Relaxed structures from a DFT study of the Cu vacancy on Al-terminated C2/m CuAl(110)

They can include metastable forms and reference structures, such as a clean host or a free molecule. Learned potentials proposed many of the starting structures, and made any amorphous part.

A slab (Al52Cu43), relaxed in r2SCAN with the first 44 atoms held:
95
Lattice="12.6464 0 0 -5.2226 11.5244 0 0 0 24" pbc="T T F"
Cu 2.035 2.912 6.5
Cu 8.359 2.912 6.5
Cu -0.576 8.674 6.5
Cu 5.747 8.674 6.5
Al 4.3 4.422 6.949
Al 10.623 4.422 6.949
Al 1.688 10.184 6.949
Al 8.012 10.184 6.949
Al 3.817 1.618 7.41
Al 10.14 1.618 7.41
Al 1.205 7.38 7.41
Al 7.528 7.38 7.41
Al 0.722 4.576 7.87
Al 7.045 4.576 7.87
Al -1.889 10.338 7.87
Al 4.434 10.338 7.87
Cu 5.598 0.325 8.319
Cu 11.921 0.325 8.319
Cu 2.986 6.087 8.319
Cu 9.31 6.087 8.319
Al 1.253 1.687 8.703
Al 7.577 1.687 8.703
Al -1.358 7.449 8.703
Al 4.965 7.449 8.703
Cu 2.939 3.515 8.879
Cu 9.262 3.515 8.879
Cu 0.328 9.277 8.879
Cu 6.651 9.277 8.879
Cu -1.304 4.92 9.288
Cu 5.019 4.92 9.288
Cu -3.916 10.682 9.288
Cu 2.408 10.682 9.288
Cu 3.387 0.563 9.696
Cu 9.71 0.563 9.696
Cu 0.775 6.326 9.696
Cu 7.098 6.326 9.696
Al 5.072 2.392 9.873
Al 11.396 2.392 9.873
Al 2.461 8.154 9.873
Al 8.784 8.154 9.873
Cu 0.728 3.753 10.257
Cu 7.051 3.753 10.257
Cu -1.883 9.516 10.257
Cu 4.44 9.516 10.257
Al 3.045 5.298 10.708
Al 9.342 5.267 10.716
Al 0.394 11.035 10.727
Al 6.738 11.045 10.732
Al 2.551 2.443 11.188
Al 8.866 2.449 11.17
Al -0.081 8.21 11.151
Al 6.238 8.219 11.175
Al 5.756 5.44 11.695
Al -3.183 11.191 11.677
Al 3.149 11.216 11.68
Al -0.556 5.398 11.798
Cu 10.648 1.154 12.112
Cu 1.683 6.909 12.082
Cu 7.995 6.912 12.067
Cu 4.274 1.111 12.156
Al 6.308 2.525 12.329
Al -2.646 8.317 12.338
Al 0.019 2.547 12.404
Al 3.704 8.298 12.357
Cu 1.708 4.394 12.516
Cu 8.006 4.353 12.583
Cu -0.924 10.078 12.62
Cu 5.392 10.115 12.592
Cu 6.35 0.021 13.129
Cu -2.639 5.821 13.091
Cu 3.717 5.76 13.14
Cu 7.432 11.5 13.169
Cu 8.34 1.484 13.536
Al 10.251 3.322 13.536
Cu -0.643 7.286 13.494
Al 3.741 3.233 13.649
Cu 5.678 7.191 13.584
Al 7.514 8.946 13.647
Al 1.196 8.979 13.602
Al 1.925 1.231 14.046
Cu 5.831 4.45 14.027
Cu -3.059 10.22 14.049
Cu 3.208 10.261 13.996
Al 10.338 0.288 14.514
Al 1.299 5.945 14.455
Al 7.713 6.076 14.49
Al 4.248 0.118 14.646
Cu 1.325 3.492 14.696
Al 6.006 1.941 14.926
Al -2.952 7.618 14.934
Al 3.284 7.58 14.928
Al 8 3.514 15.032
Al 5.216 9.221 15.048
Al -0.507 2.019 15.07
Al -0.976 9.128 15.194

A slab (Al52Cu43), relaxed in r2SCAN with the first 44 atoms held:
95
Lattice="12.6464 0 0 -5.2226 11.5244 0 0 0 24" pbc="T T F"
Cu 2.035 2.912 6.5
Cu 8.359 2.912 6.5
Cu -0.576 8.674 6.5
Cu 5.747 8.674 6.5
Al 4.3 4.422 6.949
Al 10.623 4.422 6.949
Al 1.688 10.184 6.949
Al 8.012 10.184 6.949
Al 3.817 1.618 7.41
Al 10.14 1.618 7.41
Al 1.205 7.38 7.41
Al 7.528 7.38 7.41
Al 0.722 4.576 7.87
Al 7.045 4.576 7.87
Al -1.889 10.338 7.87
Al 4.434 10.338 7.87
Cu 5.598 0.325 8.319
Cu 11.921 0.325 8.319
Cu 2.986 6.087 8.319
Cu 9.31 6.087 8.319
Al 1.253 1.687 8.703
Al 7.577 1.687 8.703
Al -1.358 7.449 8.703
Al 4.965 7.449 8.703
Cu 2.939 3.515 8.879
Cu 9.262 3.515 8.879
Cu 0.328 9.277 8.879
Cu 6.651 9.277 8.879
Cu -1.304 4.92 9.288
Cu 5.019 4.92 9.288
Cu -3.916 10.682 9.288
Cu 2.408 10.682 9.288
Cu 3.387 0.563 9.696
Cu 9.71 0.563 9.696
Cu 0.775 6.326 9.696
Cu 7.098 6.326 9.696
Al 5.072 2.392 9.873
Al 11.396 2.392 9.873
Al 2.461 8.154 9.873
Al 8.784 8.154 9.873
Cu 0.728 3.753 10.257
Cu 7.051 3.753 10.257
Cu -1.883 9.516 10.257
Cu 4.44 9.516 10.257
Al 3.039 5.276 10.724
Al 9.326 5.26 10.715
Al 6.735 11.024 10.711
Al 0.39 11.057 10.738
Al 2.502 2.432 11.213
Al 8.868 2.458 11.177
Al -0.066 8.234 11.16
Al 6.243 8.204 11.167
Al -0.612 5.486 11.626
Al 5.745 5.449 11.709
Al -3.176 11.134 11.659
Al 3.164 11.232 11.694
Cu 10.679 1.17 12.063
Cu 1.69 6.91 12.063
Cu 8.007 6.897 12.08
Cu 4.241 1.128 12.221
Al 6.317 2.505 12.332
Al -2.607 8.277 12.342
Al 3.7 8.294 12.345
Cu 1.655 4.414 12.548
Al -0.021 2.55 12.584
Cu 7.986 4.34 12.595
Cu -0.916 10.078 12.621
Cu 5.397 10.089 12.566
Cu 6.355 0.014 13.136
Cu 10.003 5.776 13.131
Cu -5.197 11.483 13.111
Cu 3.696 5.784 13.186
Cu -0.615 7.21 13.519
Cu 8.332 1.47 13.61
Al 10.151 3.23 13.603
Al 3.725 3.265 13.638
Cu 5.674 7.244 13.598
Al 7.541 8.947 13.609
Al 1.199 8.985 13.62
Cu -0.545 4.655 13.94
Al 1.97 1.175 13.993
Cu 5.804 4.46 14.026
Cu -3.046 10.199 14.046
Cu 3.233 10.252 13.987
Al 10.422 0.333 14.382
Al 1.409 6.1 14.52
Al 7.686 6.065 14.494
Al 4.269 0.036 14.692
Al 5.921 1.94 14.924
Al -2.978 7.593 14.947
Al 1.269 3.469 14.971
Al 3.368 7.705 14.962
Al 7.907 3.508 15.073
Al 5.313 9.344 15.077
Al -0.984 9.059 15.203

A slab (Al52Cu43), relaxed in r2SCAN with the first 44 atoms held:
95
Lattice="12.6464 0 0 -5.2226 11.5244 0 0 0 24" pbc="T T F"
Cu 2.035 2.912 6.5
Cu 8.359 2.912 6.5
Cu -0.576 8.674 6.5
Cu 5.747 8.674 6.5
Al 4.3 4.422 6.949
Al 10.623 4.422 6.949
Al 1.688 10.184 6.949
Al 8.012 10.184 6.949
Al 3.817 1.618 7.41
Al 10.14 1.618 7.41
Al 1.205 7.38 7.41
Al 7.528 7.38 7.41
Al 0.722 4.576 7.87
Al 7.045 4.576 7.87
Al -1.889 10.338 7.87
Al 4.434 10.338 7.87
Cu 5.598 0.325 8.319
Cu 11.921 0.325 8.319
Cu 2.986 6.087 8.319
Cu 9.31 6.087 8.319
Al 1.253 1.687 8.703
Al 7.577 1.687 8.703
Al -1.358 7.449 8.703
Al 4.965 7.449 8.703
Cu 2.939 3.515 8.879
Cu 9.262 3.515 8.879
Cu 0.328 9.277 8.879
Cu 6.651 9.277 8.879
Cu -1.304 4.92 9.288
Cu 5.019 4.92 9.288
Cu -3.916 10.682 9.288
Cu 2.408 10.682 9.288
Cu 3.387 0.563 9.696
Cu 9.71 0.563 9.696
Cu 0.775 6.326 9.696
Cu 7.098 6.326 9.696
Al 5.072 2.392 9.873
Al 11.396 2.392 9.873
Al 2.461 8.154 9.873
Al 8.784 8.154 9.873
Cu 0.728 3.753 10.257
Cu 7.051 3.753 10.257
Cu -1.883 9.516 10.257
Cu 4.44 9.516 10.257
Al 3.016 5.252 10.738
Al 9.32 5.258 10.718
Al 0.39 11.047 10.735
Al 6.742 11.031 10.729
Al 8.855 2.444 11.186
Al 2.551 2.471 11.202
Al -0.051 8.226 11.163
Al 6.24 8.214 11.183
Al -0.603 5.478 11.601
Al 5.731 5.453 11.693
Al -3.163 11.221 11.694
Al 3.13 11.21 11.698
Cu 10.657 1.157 12.075
Cu 1.7 6.898 12.073
Cu 8 6.885 12.115
Cu 4.27 1.126 12.172
Al 0.06 2.485 12.314
Al 6.308 2.506 12.348
Al -2.593 8.232 12.255
Al 3.698 8.315 12.361
Cu 7.981 4.337 12.616
Cu 1.586 4.418 12.635
Cu -0.921 10.034 12.621
Cu 5.388 10.13 12.59
Cu 10.035 5.717 13.145
Cu 3.696 5.795 13.177
Cu 1.074 11.466 13.183
Cu 7.423 11.494 13.167
Cu -0.611 7.183 13.524
Cu 8.241 1.391 13.623
Al 3.708 3.228 13.609
Cu 5.703 7.231 13.614
Al 7.551 8.937 13.627
Al 10.035 3.096 13.683
Al 1.186 8.955 13.651
Cu 5.774 4.496 13.997
Cu -3.05 10.171 14.006
Cu 3.229 10.268 14.029
Al 1.878 1.158 14.175
Al -0.617 4.662 14.216
Al 10.41 0.391 14.521
Al 7.767 6.063 14.539
Cu -0.463 2.134 14.65
Al 1.467 6.19 14.574
Al -1.04 11.445 14.619
Al -2.841 7.749 14.819
Al 5.819 1.857 14.913
Al 3.422 7.739 14.982
Al 7.766 3.464 15.078
Al 5.345 9.359 15.073
Al 1.52 3.556 15.191

A slab (Al91Cu77), relaxed in r2SCAN with the first 77 atoms held:
168
Lattice="16.3583 5.7622 0 -11.5457 11.5244 0 0 0 24" pbc="T T F"
Cu 2.035 2.912 6.5
Cu -6.899 8.674 6.5
Cu -0.576 8.674 6.5
Cu 5.747 8.674 6.5
Cu 12.07 8.674 6.5
Cu -3.187 14.436 6.5
Cu 3.136 14.436 6.5
Al -2.023 4.422 6.949
Al 4.3 4.422 6.949
Al 10.623 4.422 6.949
Al -4.635 10.184 6.949
Al 1.688 10.184 6.949
Al 8.012 10.184 6.949
Al 5.4 15.947 6.949
Al 3.817 1.618 7.41
Al -5.118 7.38 7.41
Al 1.205 7.38 7.41
Al 7.528 7.38 7.41
Al 13.852 7.38 7.41
Al -1.406 13.143 7.41
Al 4.917 13.143 7.41
Al 0.722 4.576 7.87
Al 7.045 4.576 7.87
Al -8.212 10.339 7.87
Al -1.889 10.339 7.87
Al 4.434 10.338 7.87
Al 10.757 10.338 7.87
Al 1.823 16.101 7.87
Cu -3.337 6.087 8.319
Cu 2.986 6.087 8.319
Cu 9.309 6.087 8.319
Cu 15.633 6.087 8.319
Cu -5.948 11.849 8.319
Cu 0.375 11.849 8.319
Cu 6.698 11.849 8.319
Al 1.253 1.687 8.703
Al -1.358 7.449 8.703
Al 4.965 7.449 8.703
Al 11.289 7.449 8.703
Al -3.969 13.211 8.703
Al 2.354 13.211 8.703
Al 8.677 13.211 8.703
Cu -3.384 3.515 8.879
Cu 2.939 3.515 8.879
Cu 9.262 3.515 8.879
Cu -5.995 9.277 8.879
Cu 0.328 9.277 8.879
Cu 6.651 9.277 8.879
Cu 4.04 15.039 8.879
Cu -1.304 4.92 9.288
Cu 5.019 4.92 9.288
Cu 11.342 4.92 9.288
Cu -10.239 10.682 9.288
Cu -3.916 10.682 9.288
Cu 2.408 10.682 9.288
Cu 8.731 10.682 9.288
Cu -5.548 6.326 9.696
Cu 0.775 6.326 9.696
Cu 7.099 6.326 9.696
Cu 13.422 6.326 9.696
Cu -8.159 12.088 9.696
Cu -1.836 12.088 9.696
Cu 4.487 12.088 9.696
Al -1.251 2.392 9.873
Al 5.072 2.392 9.873
Al -3.862 8.154 9.873
Al 2.461 8.154 9.873
Al 8.784 8.154 9.873
Al -0.15 13.916 9.873
Al 6.173 13.916 9.873
Cu 0.728 3.753 10.257
Cu 7.051 3.753 10.257
Cu -8.206 9.516 10.257
Cu -1.883 9.516 10.257
Cu 4.44 9.516 10.257
Cu 10.763 9.516 10.257
Cu 1.829 15.278 10.257
Al -3.303 5.261 10.726
Al 3.02 5.261 10.726
Al 9.343 5.261 10.726
Al -5.915 11.023 10.726
Al 0.409 11.023 10.726
Al 6.732 11.023 10.726
Al 4.12 16.785 10.726
Al 2.532 2.445 11.174
Al -6.402 8.207 11.174
Al -0.079 8.207 11.174
Al 6.244 8.207 11.174
Al 12.568 8.207 11.174
Al -2.69 13.97 11.174
Al 3.633 13.97 11.174
Al -0.575 5.445 11.689
Al 5.748 5.445 11.689
Al 12.071 5.445 11.689
Al -9.51 11.207 11.689
Al -3.187 11.207 11.689
Al 3.136 11.207 11.689
Al 9.46 11.207 11.689
Cu -4.63 6.895 12.09
Cu 1.693 6.895 12.09
Cu 8.016 6.895 12.09
Cu 14.34 6.895 12.09
Cu -7.241 12.657 12.09
Cu -0.918 12.657 12.09
Cu 5.405 12.657 12.09
Al 0.002 2.528 12.359
Al 6.325 2.528 12.359
Al -2.609 8.29 12.359
Al 3.714 8.29 12.359
Al 10.037 8.29 12.359
Al 1.103 14.052 12.359
Al 7.426 14.052 12.359
Cu 1.679 4.349 12.596
Cu 8.002 4.349 12.596
Cu -7.256 10.111 12.596
Cu -0.933 10.111 12.596
Cu 5.391 10.111 12.596
Cu 11.714 10.111 12.596
Cu 2.779 15.873 12.596
Cu -2.617 5.747 13.16
Cu 3.706 5.747 13.16
Cu 10.029 5.747 13.16
Cu -5.229 11.509 13.16
Cu 1.095 11.509 13.16
Cu 7.418 11.509 13.16
Cu 4.806 17.271 13.16
Cu 1.972 1.431 13.586
Al -2.513 3.188 13.614
Al 3.81 3.188 13.614
Cu -6.963 7.193 13.586
Cu -0.639 7.193 13.586
Cu 5.684 7.193 13.586
Cu 12.007 7.193 13.586
Al -5.124 8.95 13.614
Al 1.199 8.95 13.614
Al 7.522 8.95 13.614
Cu -3.251 12.955 13.586
Cu 3.073 12.955 13.586
Al -1.412 14.712 13.614
Al 4.911 14.712 13.614
Cu -0.495 4.482 14.013
Cu 5.828 4.482 14.013
Cu 12.151 4.482 14.013
Cu -9.43 10.244 14.013
Cu -3.107 10.244 14.013
Cu 3.217 10.244 14.013
Cu 9.54 10.244 14.013
Al -4.932 6.07 14.52
Al 1.391 6.07 14.52
Al 7.715 6.07 14.52
Al 14.038 6.07 14.52
Al -7.543 11.832 14.52
Al -1.22 11.832 14.52
Al 5.103 11.832 14.52
Al -0.335 1.86 14.956
Al -2.946 7.622 14.956
Al 3.377 7.622 14.956
Al 9.7 7.622 14.956
Al -5.557 13.384 14.956
Al 0.766 13.384 14.956
Al 7.089 13.384 14.956
Al 1.574 3.502 15.071
Al 7.897 3.502 15.071
Al -7.36 9.264 15.071
Al -1.037 9.264 15.071
Al 5.286 9.264 15.071
Al 11.609 9.264 15.071
Al 2.675 15.027 15.071

A slab (Al91Cu76), relaxed in r2SCAN with the first 77 atoms held:
167
Lattice="16.3583 5.7622 0 -11.5457 11.5244 0 0 0 24" pbc="T T F"
Cu 2.035 2.912 6.5
Cu -6.899 8.674 6.5
Cu -0.576 8.674 6.5
Cu 5.747 8.674 6.5
Cu 12.07 8.674 6.5
Cu -3.187 14.436 6.5
Cu 3.136 14.436 6.5
Al -2.023 4.422 6.949
Al 4.3 4.422 6.949
Al 10.623 4.422 6.949
Al -4.635 10.184 6.949
Al 1.688 10.184 6.949
Al 8.012 10.184 6.949
Al 5.4 15.947 6.949
Al 3.817 1.618 7.41
Al -5.118 7.38 7.41
Al 1.205 7.38 7.41
Al 7.528 7.38 7.41
Al 13.852 7.38 7.41
Al -1.406 13.143 7.41
Al 4.917 13.143 7.41
Al 0.722 4.576 7.87
Al 7.045 4.576 7.87
Al -8.212 10.339 7.87
Al -1.889 10.339 7.87
Al 4.434 10.338 7.87
Al 10.757 10.338 7.87
Al 1.823 16.101 7.87
Cu -3.337 6.087 8.319
Cu 2.986 6.087 8.319
Cu 9.309 6.087 8.319
Cu 15.633 6.087 8.319
Cu -5.948 11.849 8.319
Cu 0.375 11.849 8.319
Cu 6.698 11.849 8.319
Al 1.253 1.687 8.703
Al -1.358 7.449 8.703
Al 4.965 7.449 8.703
Al 11.289 7.449 8.703
Al -3.969 13.211 8.703
Al 2.354 13.211 8.703
Al 8.677 13.211 8.703
Cu -3.384 3.515 8.879
Cu 2.939 3.515 8.879
Cu 9.262 3.515 8.879
Cu -5.995 9.277 8.879
Cu 0.328 9.277 8.879
Cu 6.651 9.277 8.879
Cu 4.04 15.039 8.879
Cu -1.304 4.92 9.288
Cu 5.019 4.92 9.288
Cu 11.342 4.92 9.288
Cu -10.239 10.682 9.288
Cu -3.916 10.682 9.288
Cu 2.408 10.682 9.288
Cu 8.731 10.682 9.288
Cu -5.548 6.326 9.696
Cu 0.775 6.326 9.696
Cu 7.099 6.326 9.696
Cu 13.422 6.326 9.696
Cu -8.159 12.088 9.696
Cu -1.836 12.088 9.696
Cu 4.487 12.088 9.696
Al -1.251 2.392 9.873
Al 5.072 2.392 9.873
Al -3.862 8.154 9.873
Al 2.461 8.154 9.873
Al 8.784 8.154 9.873
Al -0.15 13.916 9.873
Al 6.173 13.916 9.873
Cu 0.728 3.753 10.257
Cu 7.051 3.753 10.257
Cu -8.206 9.516 10.257
Cu -1.883 9.516 10.257
Cu 4.44 9.516 10.257
Cu 10.763 9.516 10.257
Cu 1.829 15.278 10.257
Al 2.998 5.241 10.749
Al -3.296 5.26 10.731
Al 9.344 5.258 10.729
Al -5.912 11.015 10.727
Al 0.414 11.035 10.724
Al 6.731 11.021 10.727
Al 4.112 16.785 10.718
Al 2.534 2.456 11.175
Al -6.396 8.21 11.177
Al -0.07 8.219 11.18
Al 6.244 8.207 11.173
Al 12.554 8.196 11.169
Al -2.696 13.971 11.18
Al 3.635 13.974 11.176
Al -0.56 5.442 11.667
Al 5.736 5.445 11.694
Al 12.072 5.44 11.695
Al -9.513 11.207 11.67
Al -3.196 11.213 11.693
Al 3.134 11.209 11.688
Al 9.464 11.216 11.689
Cu -4.617 6.895 12.099
Cu 1.681 6.885 12.086
Cu 8.019 6.896 12.091
Cu 14.337 6.896 12.105
Cu -7.235 12.655 12.065
Cu -0.92 12.658 12.089
Cu 5.407 12.657 12.087
Al -0.001 2.503 12.277
Al 6.31 2.538 12.364
Al -2.593 8.285 12.368
Al 3.707 8.275 12.368
Al 10.045 8.289 12.372
Al 1.107 14.052 12.358
Al 7.429 14.054 12.354
Cu 7.992 4.353 12.597
Cu -7.265 10.128 12.599
Cu -0.928 10.123 12.59
Cu 5.391 10.11 12.597
Cu 11.723 10.114 12.597
Cu 2.779 15.877 12.602
Cu 1.636 4.307 12.712
Cu 4.816 17.258 13.143
Cu -2.581 5.71 13.18
Cu 3.693 5.726 13.193
Cu 10.024 5.741 13.165
Cu -5.247 11.521 13.184
Cu 1.097 11.507 13.169
Cu 7.424 11.516 13.16
Cu 1.958 1.467 13.495
Al -2.545 3.134 13.597
Cu -6.959 7.211 13.591
Cu -0.616 7.18 13.618
Cu 5.682 7.201 13.581
Cu 12.005 7.164 13.625
Al 1.214 8.941 13.631
Al -5.117 8.953 13.607
Al 7.531 8.954 13.6
Cu -3.254 12.96 13.588
Cu 3.075 12.961 13.588
Al -1.41 14.714 13.615
Al 4.914 14.705 13.623
Al 3.765 3.186 13.651
Cu 5.802 4.476 14.027
Cu 12.16 4.487 14.018
Cu -9.433 10.248 14
Cu -3.102 10.248 14.013
Cu 3.233 10.25 14.012
Cu 9.542 10.255 14.007
Al -0.494 4.569 14.299
Al -4.928 6.073 14.527
Al 1.523 6.101 14.527
Al 7.697 6.07 14.521
Al 14.09 6.08 14.536
Al -1.218 11.841 14.522
Al -7.614 11.903 14.518
Al 5.115 11.854 14.519
Al -0.172 1.903 14.87
Al -2.95 7.636 14.964
Al 9.688 7.609 14.967
Al 3.444 7.66 14.999
Al -5.59 13.411 14.956
Al 0.768 13.397 14.957
Al 7.115 13.401 14.957
Al 7.889 3.503 15.059
Al -7.349 9.318 15.062
Al -1.029 9.274 15.068
Al 5.334 9.301 15.083
Al 11.588 9.261 15.069
Al 2.684 15.036 15.081

A slab (Al91Cu76), relaxed in r2SCAN with the first 77 atoms held:
167
Lattice="16.3583 5.7622 0 -11.5457 11.5244 0 0 0 24" pbc="T T F"
Cu 2.035 2.912 6.5
Cu -6.899 8.674 6.5
Cu -0.576 8.674 6.5
Cu 5.747 8.674 6.5
Cu 12.07 8.674 6.5
Cu -3.187 14.436 6.5
Cu 3.136 14.436 6.5
Al -2.023 4.422 6.949
Al 4.3 4.422 6.949
Al 10.623 4.422 6.949
Al -4.635 10.184 6.949
Al 1.688 10.184 6.949
Al 8.012 10.184 6.949
Al 5.4 15.947 6.949
Al 3.817 1.618 7.41
Al -5.118 7.38 7.41
Al 1.205 7.38 7.41
Al 7.528 7.38 7.41
Al 13.852 7.38 7.41
Al -1.406 13.143 7.41
Al 4.917 13.143 7.41
Al 0.722 4.576 7.87
Al 7.045 4.576 7.87
Al -8.212 10.339 7.87
Al -1.889 10.339 7.87
Al 4.434 10.338 7.87
Al 10.757 10.338 7.87
Al 1.823 16.101 7.87
Cu -3.337 6.087 8.319
Cu 2.986 6.087 8.319
Cu 9.309 6.087 8.319
Cu 15.633 6.087 8.319
Cu -5.948 11.849 8.319
Cu 0.375 11.849 8.319
Cu 6.698 11.849 8.319
Al 1.253 1.687 8.703
Al -1.358 7.449 8.703
Al 4.965 7.449 8.703
Al 11.289 7.449 8.703
Al -3.969 13.211 8.703
Al 2.354 13.211 8.703
Al 8.677 13.211 8.703
Cu -3.384 3.515 8.879
Cu 2.939 3.515 8.879
Cu 9.262 3.515 8.879
Cu -5.995 9.277 8.879
Cu 0.328 9.277 8.879
Cu 6.651 9.277 8.879
Cu 4.04 15.039 8.879
Cu -1.304 4.92 9.288
Cu 5.019 4.92 9.288
Cu 11.342 4.92 9.288
Cu -10.239 10.682 9.288
Cu -3.916 10.682 9.288
Cu 2.408 10.682 9.288
Cu 8.731 10.682 9.288
Cu -5.548 6.326 9.696
Cu 0.775 6.326 9.696
Cu 7.099 6.326 9.696
Cu 13.422 6.326 9.696
Cu -8.159 12.088 9.696
Cu -1.836 12.088 9.696
Cu 4.487 12.088 9.696
Al -1.251 2.392 9.873
Al 5.072 2.392 9.873
Al -3.862 8.154 9.873
Al 2.461 8.154 9.873
Al 8.784 8.154 9.873
Al -0.15 13.916 9.873
Al 6.173 13.916 9.873
Cu 0.728 3.753 10.257
Cu 7.051 3.753 10.257
Cu -8.206 9.516 10.257
Cu -1.883 9.516 10.257
Cu 4.44 9.516 10.257
Cu 10.763 9.516 10.257
Cu 1.829 15.278 10.257
Al -3.302 5.248 10.726
Al 3.022 5.271 10.722
Al 9.337 5.261 10.729
Al -5.933 11.042 10.736
Al 0.413 11.024 10.73
Al 6.728 11.027 10.722
Al 4.12 16.796 10.731
Al 2.537 2.437 11.201
Al -6.388 8.207 11.153
Al -0.082 8.217 11.177
Al 6.248 8.215 11.177
Al 12.565 8.207 11.172
Al -2.683 13.973 11.177
Al 3.634 13.979 11.183
Al 12.076 5.45 11.691
Al -0.594 5.464 11.683
Al 5.743 5.457 11.684
Al -9.5 11.176 11.668
Al -3.191 11.205 11.689
Al 3.14 11.215 11.693
Al 9.448 11.197 11.668
Cu -4.622 6.888 12.065
Cu 1.691 6.908 12.084
Cu 8.011 6.892 12.101
Cu 14.35 6.91 12.104
Cu -0.911 12.663 12.095
Cu 5.396 12.656 12.102
Cu -7.285 12.628 12.21
Al 6.32 2.495 12.35
Al 7.417 14.019 12.258
Al 0.025 2.532 12.384
Al -2.622 8.303 12.361
Al 3.72 8.306 12.361
Al 10.035 8.289 12.356
Al 1.109 14.061 12.367
Cu 7.986 4.341 12.6
Cu 1.662 4.39 12.588
Cu -7.237 10.017 12.616
Cu -0.933 10.121 12.6
Cu 5.396 10.123 12.6
Cu 11.693 10.134 12.597
Cu 2.795 15.882 12.609
Cu 3.706 5.787 13.149
Cu 0.019 0.023 13.171
Cu 10.03 5.74 13.159
Cu -2.636 5.773 13.178
Cu -5.228 11.459 13.177
Cu 1.103 11.523 13.166
Cu 7.427 11.522 13.16
Cu -6.962 7.22 13.48
Al -2.542 3.226 13.582
Al 3.759 3.253 13.585
Cu -0.64 7.21 13.58
Cu 5.697 7.208 13.597
Cu 12.001 7.208 13.583
Al 1.209 8.971 13.612
Al 7.524 8.953 13.616
Cu -3.259 12.938 13.584
Cu 3.097 12.963 13.607
Al -1.435 14.712 13.639
Al -5.157 8.937 13.655
Al 4.936 14.717 13.654
Al 2.034 1.174 14.023
Cu -0.5 4.495 14.006
Cu 5.804 4.492 14.002
Cu 12.142 4.483 14.012
Cu -9.368 10.192 14.015
Cu -3.118 10.233 14.023
Cu 3.236 10.271 14.016
Cu 9.531 10.253 14.002
Al 7.726 6.038 14.531
Al -4.994 6.137 14.525
Al 1.389 6.12 14.521
Al 14.026 6.079 14.529
Al -1.226 11.837 14.526
Al 5.184 11.878 14.531
Al -7.296 11.354 14.667
Al 7.251 13.552 14.827
Al -5.698 13.351 14.913
Al -0.465 1.994 15.013
Al -2.968 7.649 14.957
Al 9.714 7.611 14.954
Al 3.393 7.653 14.961
Al 0.759 13.392 14.96
Al 7.813 3.437 15.053
Al 1.551 3.574 15.113
Al -1.035 9.269 15.068
Al 5.304 9.303 15.08
Al 11.596 9.305 15.063
Al 2.669 15.035 15.074
